Relaxed structures from a DFT study of N2O adsorbed on bare α-Al2O3(0001)

They can include metastable forms and reference structures, such as a clean host or a free molecule. Learned potentials proposed many of the starting structures, and made any amorphous part.

A slab (Al56N2O85), relaxed in r2SCAN+rVV10 with the first 35 atoms held:
143
Lattice="12.5758 0 0 -6.2879 10.891 0 0 0 24" pbc="T T F"
Al 0.001 0 5
Al 8.085 1.556 5
Al 3.594 3.112 5
Al -0.897 4.668 5
Al 7.187 6.224 5
Al 2.696 7.78 5
Al -1.796 9.335 5
O 11.002 0.59 5.137
O 1.299 1.069 5.137
O 3.871 1.453 5.137
O 6.511 2.146 5.137
O 9.383 2.625 5.137
O -0.621 3.009 5.137
O 2.019 3.702 5.137
O 4.892 4.181 5.137
O 7.464 4.565 5.137
O -2.472 5.258 5.137
O 0.401 5.737 5.137
O 2.972 6.121 5.137
O 5.612 6.814 5.137
O -4.091 7.293 5.137
O -1.519 7.677 5.137
O 1.121 8.369 5.137
O 3.994 8.848 5.137
O 6.565 9.233 5.137
O -3.37 9.925 5.137
O -0.498 10.404 5.137
O 2.074 10.789 5.137
Al 5.391 1.038 6.002
Al 0.899 2.594 6.002
Al 8.984 4.149 6.002
Al 4.492 5.705 6.002
Al 0.001 7.261 6.002
Al -4.49 8.817 6.002
Al 3.594 10.373 6.002
Al 2.697 0.519 6.284
Al 10.78 2.075 6.284
Al 6.289 3.63 6.284
Al 1.797 5.187 6.284
Al -2.693 6.743 6.284
Al 5.391 8.299 6.284
Al 0.898 9.855 6.284
O 4.276 0.062 7.279
O 6.793 0.56 7.279
O 9.594 0.936 7.283
O -0.215 1.618 7.283
O 2.297 2.118 7.278
O 5.103 2.491 7.279
O 7.873 3.177 7.279
O 10.386 3.673 7.283
O 0.61 4.046 7.282
O 3.378 4.729 7.281
O 5.895 5.23 7.283
O 8.696 5.602 7.283
O -1.113 6.284 7.282
O 1.404 6.783 7.283
O 4.204 7.157 7.283
O 6.971 7.842 7.283
O -3.089 8.34 7.283
O -0.286 8.709 7.278
O 2.481 9.397 7.281
O 4.995 9.897 7.282
O -4.779 10.269 7.283
Al 0 0.001 8.178
Al 8.081 1.558 8.175
Al 3.593 3.107 8.171
Al -0.896 4.668 8.178
Al 7.189 6.225 8.178
Al 2.695 7.781 8.177
Al -1.791 9.337 8.175
Al 5.39 1.036 8.601
Al 0.899 2.593 8.581
Al 8.985 4.149 8.579
Al 4.492 5.704 8.578
Al 0 7.261 8.582
Al -4.488 8.819 8.583
Al 3.592 10.375 8.582
O 8.373 0.105 9.478
O 11.174 0.476 9.48
O 1.116 0.98 9.485
O 3.869 1.666 9.461
O 6.697 2.04 9.461
O 9.198 2.539 9.488
O -0.607 3.215 9.481
O 2.188 3.588 9.482
O 4.707 4.09 9.475
O 7.479 4.768 9.485
O -2.301 5.143 9.482
O 0.216 5.644 9.48
O 2.988 6.325 9.484
O 5.782 6.696 9.484
O 8.299 7.2 9.48
O -1.506 7.88 9.48
O 1.293 8.255 9.48
O 3.808 8.757 9.479
O 6.579 9.44 9.48
O -3.197 9.813 9.481
O -0.683 10.297 9.463
Al 2.712 0.521 10.479
Al 10.777 2.073 10.479
Al 6.284 3.616 10.466
Al 1.799 5.184 10.478
Al -2.692 6.746 10.478
Al 5.39 8.301 10.477
Al 0.889 9.863 10.475
Al 3.601 3.101 10.746
Al 0.005 0.001 10.76
Al 8.069 1.551 10.757
Al -0.896 4.668 10.761
Al 7.186 6.221 10.762
Al 2.692 7.785 10.759
Al -1.79 9.347 10.757
O 6.946 0.449 11.61
O 9.597 1.142 11.623
O -0.4 1.523 11.625
O 2.483 2.004 11.634
O 5.118 2.675 11.595
O 7.676 3.073 11.641
O -2.015 3.558 11.624
O 0.624 4.252 11.624
O 3.2 4.625 11.624
O 6.065 5.106 11.625
O 8.707 5.808 11.623
O -1.297 6.191 11.624
O 1.578 6.67 11.624
O 4.214 7.37 11.622
O 6.787 7.747 11.623
O -2.911 8.231 11.621
O -0.276 8.921 11.627
O 2.291 9.308 11.623
O 5.17 9.785 11.623
O -4.762 10.478 11.625
O -2.181 10.869 11.619
Al 0.902 2.591 11.73
Al 8.982 4.145 11.716
Al 4.49 5.709 11.715
Al 0.001 7.261 11.746
Al -4.488 8.817 11.746
Al 3.593 10.374 11.744
Al 5.392 1.032 11.969
O 5.429 1.397 13.98
N 5.406 2.565 14.263
N 5.386 3.636 14.568

A slab (Al56N2O85), relaxed in r2SCAN+rVV10 with the first 35 atoms held:
143
Lattice="12.5758 0 0 -6.2879 10.891 0 0 0 24" pbc="T T F"
Al 0.001 0 5
Al 8.085 1.556 5
Al 3.594 3.112 5
Al -0.897 4.668 5
Al 7.187 6.224 5
Al 2.696 7.78 5
Al -1.796 9.335 5
O 11.002 0.59 5.137
O 1.299 1.069 5.137
O 3.871 1.453 5.137
O 6.511 2.146 5.137
O 9.383 2.625 5.137
O -0.621 3.009 5.137
O 2.019 3.702 5.137
O 4.892 4.181 5.137
O 7.464 4.565 5.137
O -2.472 5.258 5.137
O 0.401 5.737 5.137
O 2.972 6.121 5.137
O 5.612 6.814 5.137
O -4.091 7.293 5.137
O -1.519 7.677 5.137
O 1.121 8.369 5.137
O 3.994 8.848 5.137
O 6.565 9.233 5.137
O -3.37 9.925 5.137
O -0.498 10.404 5.137
O 2.074 10.789 5.137
Al 5.391 1.038 6.002
Al 0.899 2.594 6.002
Al 8.984 4.149 6.002
Al 4.492 5.705 6.002
Al 0.001 7.261 6.002
Al -4.49 8.817 6.002
Al 3.594 10.373 6.002
Al 2.695 0.52 6.284
Al 10.782 2.075 6.284
Al 6.289 3.631 6.284
Al 1.797 5.186 6.284
Al -2.694 6.742 6.283
Al 5.391 8.299 6.284
Al 0.899 9.854 6.284
O 4.278 0.062 7.282
O 6.792 0.562 7.282
O 9.594 0.934 7.283
O -0.216 1.618 7.279
O 2.301 2.116 7.279
O 5.103 2.492 7.282
O 7.869 3.173 7.283
O 10.381 3.673 7.277
O 0.612 4.047 7.279
O 3.382 4.733 7.278
O 5.894 5.229 7.283
O 8.695 5.602 7.281
O -1.113 6.285 7.281
O 1.404 6.785 7.283
O 4.204 7.158 7.284
O 6.971 7.84 7.282
O -3.088 8.339 7.282
O -0.287 8.713 7.283
O 2.48 9.397 7.283
O 4.996 9.896 7.284
O -4.777 10.265 7.278
Al 0.006 0.002 8.177
Al 8.086 1.556 8.178
Al 3.589 3.114 8.172
Al -0.899 4.663 8.172
Al 7.188 6.223 8.178
Al 2.697 7.781 8.179
Al -1.797 9.336 8.177
Al 5.389 1.039 8.579
Al 0.898 2.593 8.602
Al 8.983 4.148 8.582
Al 4.494 5.706 8.579
Al 0 7.259 8.578
Al -4.492 8.817 8.582
Al 3.598 10.375 8.583
O 8.376 0.104 9.48
O 11.176 0.479 9.484
O 1.113 0.962 9.462
O 3.884 1.66 9.476
O 6.68 2.031 9.483
O 9.198 2.534 9.483
O -0.624 3.222 9.46
O 2.207 3.597 9.459
O 4.707 4.096 9.489
O 7.476 4.771 9.48
O -2.303 5.144 9.479
O 0.216 5.647 9.476
O 2.989 6.322 9.489
O 5.783 6.699 9.482
O 8.3 7.199 9.48
O -1.504 7.882 9.481
O 1.292 8.251 9.484
O 3.808 8.756 9.48
O 6.579 9.436 9.481
O -3.198 9.81 9.479
O -0.682 10.315 9.48
Al 2.685 0.526 10.472
Al 10.796 2.079 10.481
Al 6.287 3.63 10.48
Al 1.79 5.171 10.47
Al -2.693 6.739 10.477
Al 5.393 8.304 10.478
Al 0.901 9.855 10.477
Al -0.893 4.656 10.749
Al 0.007 0.016 10.76
Al 8.092 1.557 10.76
Al 3.579 3.107 10.75
Al 7.187 6.223 10.76
Al 2.695 7.776 10.762
Al -1.799 9.339 10.759
O 6.969 0.449 11.622
O 9.611 1.143 11.625
O -0.383 1.538 11.627
O 2.453 2.006 11.597
O 5.103 2.697 11.624
O 7.684 3.079 11.626
O -2.014 3.559 11.629
O 0.624 4.231 11.592
O 3.185 4.624 11.648
O 6.068 5.114 11.624
O 8.707 5.808 11.624
O -1.296 6.183 11.619
O 1.576 6.662 11.627
O 4.216 7.364 11.624
O 6.787 7.747 11.624
O -2.915 8.226 11.622
O -0.277 8.922 11.621
O 2.297 9.303 11.624
O 5.174 9.788 11.623
O -4.767 10.478 11.628
O -2.201 10.863 11.621
Al 5.391 1.038 11.725
Al 8.985 4.148 11.742
Al 4.489 5.701 11.711
Al -0.001 7.26 11.717
Al -4.491 8.818 11.743
Al 3.597 10.373 11.747
Al 0.901 2.594 11.977
N 1.331 3.013 13.992
N 2.05 3.766 14.424
O 2.78 4.531 14.906

A slab (Al56N2O85), relaxed in r2SCAN+rVV10 with the first 35 atoms held:
143
Lattice="12.5758 0 0 -6.2879 10.891 0 0 0 24" pbc="T T F"
Al 0.001 0 5
Al 8.085 1.556 5
Al 3.594 3.112 5
Al -0.897 4.668 5
Al 7.187 6.224 5
Al 2.696 7.78 5
Al -1.796 9.335 5
O 11.002 0.59 5.137
O 1.299 1.069 5.137
O 3.871 1.453 5.137
O 6.511 2.146 5.137
O 9.383 2.625 5.137
O -0.621 3.009 5.137
O 2.019 3.702 5.137
O 4.892 4.181 5.137
O 7.464 4.565 5.137
O -2.472 5.258 5.137
O 0.401 5.737 5.137
O 2.972 6.121 5.137
O 5.612 6.814 5.137
O -4.091 7.293 5.137
O -1.519 7.677 5.137
O 1.121 8.369 5.137
O 3.994 8.848 5.137
O 6.565 9.233 5.137
O -3.37 9.925 5.137
O -0.498 10.404 5.137
O 2.074 10.789 5.137
Al 5.391 1.038 6.002
Al 0.899 2.594 6.002
Al 8.984 4.149 6.002
Al 4.492 5.705 6.002
Al 0.001 7.261 6.002
Al -4.49 8.817 6.002
Al 3.594 10.373 6.002
Al 2.695 0.52 6.284
Al 10.781 2.074 6.284
Al 6.289 3.631 6.284
Al 1.797 5.186 6.284
Al -2.694 6.742 6.283
Al 5.391 8.299 6.284
Al 0.899 9.854 6.283
O 4.278 0.062 7.282
O 6.792 0.561 7.282
O 9.593 0.934 7.283
O -0.216 1.618 7.279
O 2.301 2.116 7.279
O 5.102 2.492 7.283
O 7.869 3.174 7.283
O 10.381 3.674 7.278
O 0.612 4.047 7.279
O 3.382 4.733 7.279
O 5.895 5.229 7.283
O 8.695 5.602 7.282
O -1.113 6.285 7.281
O 1.404 6.785 7.283
O 4.205 7.158 7.283
O 6.972 7.84 7.282
O -3.087 8.339 7.283
O -0.287 8.713 7.283
O 2.48 9.397 7.283
O 4.996 9.896 7.283
O -4.777 10.265 7.278
Al 0.005 0.002 8.175
Al 8.085 1.556 8.178
Al 3.589 3.114 8.175
Al -0.898 4.663 8.171
Al 7.189 6.224 8.178
Al 2.697 7.781 8.178
Al -1.796 9.337 8.177
Al 5.389 1.04 8.582
Al 0.899 2.592 8.601
Al 8.984 4.149 8.581
Al 4.494 5.705 8.579
Al 0 7.26 8.578
Al -4.491 8.817 8.582
Al 3.597 10.375 8.583
O 8.375 0.105 9.48
O 11.175 0.478 9.481
O 1.114 0.962 9.462
O 3.882 1.661 9.477
O 6.683 2.032 9.48
O 9.2 2.535 9.484
O -0.622 3.222 9.461
O 2.205 3.596 9.461
O 4.707 4.096 9.488
O 7.477 4.771 9.48
O -2.303 5.144 9.481
O 0.216 5.646 9.476
O 2.988 6.323 9.485
O 5.784 6.699 9.482
O 8.301 7.199 9.48
O -1.503 7.881 9.483
O 1.291 8.252 9.484
O 3.808 8.756 9.479
O 6.578 9.436 9.48
O -3.198 9.81 9.48
O -0.683 10.313 9.478
Al 2.685 0.528 10.474
Al 10.796 2.077 10.479
Al 6.286 3.629 10.479
Al 1.793 5.172 10.466
Al -2.693 6.739 10.478
Al 5.393 8.302 10.477
Al 0.899 9.857 10.477
Al -0.89 4.656 10.747
Al 0.007 0.012 10.757
Al 8.09 1.557 10.759
Al 3.579 3.107 10.756
Al 7.188 6.223 10.76
Al 2.695 7.777 10.762
Al -1.8 9.341 10.758
O 6.967 0.45 11.623
O 9.611 1.143 11.625
O -0.384 1.534 11.62
O 2.455 2.005 11.607
O 5.106 2.698 11.622
O 7.684 3.079 11.624
O -2.009 3.56 11.633
O 0.627 4.231 11.595
O 3.185 4.628 11.642
O 6.069 5.114 11.623
O 8.709 5.808 11.624
O -1.292 6.182 11.623
O 1.574 6.662 11.624
O 4.216 7.364 11.623
O 6.788 7.747 11.624
O -2.914 8.226 11.623
O -0.277 8.926 11.621
O 2.296 9.303 11.623
O 5.173 9.787 11.621
O -4.767 10.477 11.627
O -2.2 10.864 11.622
Al 5.389 1.039 11.743
Al 8.987 4.147 11.733
Al 4.491 5.701 11.713
Al -0.001 7.264 11.713
Al -4.49 8.817 11.746
Al 3.597 10.373 11.747
Al 0.901 2.588 11.969
O 0.983 2.952 13.977
N 1.051 4.119 14.258
N 1.115 5.189 14.561

A slab (Al56N2O85), relaxed in r2SCAN+rVV10 with the first 35 atoms held:
143
Lattice="12.5758 0 0 -6.2879 10.891 0 0 0 24" pbc="T T F"
Al 0.001 0 5
Al 8.085 1.556 5
Al 3.594 3.112 5
Al -0.897 4.668 5
Al 7.187 6.224 5
Al 2.696 7.78 5
Al -1.796 9.335 5
O 11.002 0.59 5.137
O 1.299 1.069 5.137
O 3.871 1.453 5.137
O 6.511 2.146 5.137
O 9.383 2.625 5.137
O -0.621 3.009 5.137
O 2.019 3.702 5.137
O 4.892 4.181 5.137
O 7.464 4.565 5.137
O -2.472 5.258 5.137
O 0.401 5.737 5.137
O 2.972 6.121 5.137
O 5.612 6.814 5.137
O -4.091 7.293 5.137
O -1.519 7.677 5.137
O 1.121 8.369 5.137
O 3.994 8.848 5.137
O 6.565 9.233 5.137
O -3.37 9.925 5.137
O -0.498 10.404 5.137
O 2.074 10.789 5.137
Al 5.391 1.038 6.002
Al 0.899 2.594 6.002
Al 8.984 4.149 6.002
Al 4.492 5.705 6.002
Al 0.001 7.261 6.002
Al -4.49 8.817 6.002
Al 3.594 10.373 6.002
Al 2.695 0.52 6.284
Al 10.781 2.075 6.284
Al 6.289 3.631 6.283
Al 1.797 5.186 6.284
Al -2.694 6.742 6.284
Al 5.391 8.298 6.284
Al 0.899 9.854 6.284
O 4.277 0.06 7.283
O 6.792 0.561 7.283
O 9.593 0.933 7.281
O -0.216 1.619 7.279
O 2.302 2.116 7.279
O 5.102 2.49 7.281
O 7.868 3.174 7.283
O 10.381 3.674 7.278
O 0.611 4.047 7.279
O 3.382 4.733 7.277
O 5.895 5.23 7.281
O 8.694 5.603 7.282
O -1.113 6.285 7.284
O 1.402 6.785 7.283
O 4.204 7.159 7.283
O 6.972 7.841 7.283
O -3.088 8.34 7.284
O -0.287 8.713 7.283
O 2.481 9.397 7.282
O 4.998 9.895 7.283
O -4.777 10.264 7.278
Al 0.005 0.004 8.172
Al 8.086 1.557 8.177
Al 3.59 3.116 8.172
Al -0.898 4.663 8.177
Al 7.186 6.223 8.178
Al 2.695 7.779 8.178
Al -1.795 9.334 8.179
Al 5.389 1.039 8.578
Al 0.9 2.595 8.602
Al 8.984 4.151 8.582
Al 4.492 5.706 8.582
Al 0.001 7.257 8.584
Al -4.491 8.816 8.579
Al 3.596 10.373 8.579
O 8.377 0.103 9.48
O 11.174 0.475 9.476
O 1.115 0.959 9.459
O 3.885 1.659 9.476
O 6.681 2.031 9.481
O 9.198 2.534 9.479
O -0.62 3.225 9.462
O 2.205 3.598 9.46
O 4.71 4.092 9.479
O 7.476 4.772 9.48
O -2.303 5.144 9.482
O 0.217 5.642 9.484
O 2.986 6.327 9.483
O 5.784 6.7 9.48
O 8.301 7.202 9.483
O -1.506 7.884 9.48
O 1.293 8.255 9.48
O 3.81 8.759 9.483
O 6.585 9.436 9.489
O -3.205 9.811 9.489
O -0.685 10.315 9.484
Al 2.686 0.533 10.47
Al 10.792 2.081 10.472
Al 6.285 3.632 10.477
Al 1.793 5.171 10.481
Al -2.691 6.738 10.478
Al 5.391 8.301 10.48
Al 0.9 9.853 10.478
Al 0.004 0.016 10.75
Al 3.582 3.115 10.749
Al 8.09 1.558 10.759
Al -0.887 4.655 10.761
Al 7.187 6.224 10.76
Al 2.693 7.774 10.76
Al -1.798 9.338 10.763
O 6.968 0.448 11.621
O 9.611 1.144 11.621
O -0.387 1.542 11.597
O 2.455 2.013 11.593
O 5.105 2.7 11.619
O 7.684 3.081 11.623
O -2.015 3.558 11.629
O 0.626 4.231 11.627
O 3.192 4.633 11.629
O 6.067 5.116 11.625
O 8.706 5.809 11.624
O -1.295 6.185 11.623
O 1.575 6.665 11.626
O 4.215 7.366 11.626
O 6.785 7.748 11.624
O -2.916 8.227 11.624
O -0.277 8.919 11.624
O 2.295 9.301 11.622
O 5.175 9.792 11.624
O -4.774 10.49 11.649
O -2.204 10.865 11.627
Al 5.391 1.04 11.717
Al 8.984 4.15 11.743
Al 4.491 5.705 11.742
Al 0 7.259 11.747
Al -4.492 8.822 11.711
Al 3.594 10.373 11.725
Al 0.899 2.592 11.977
N 1.042 2.009 13.992
N 1.326 1.009 14.428
O -4.674 10.884 14.913
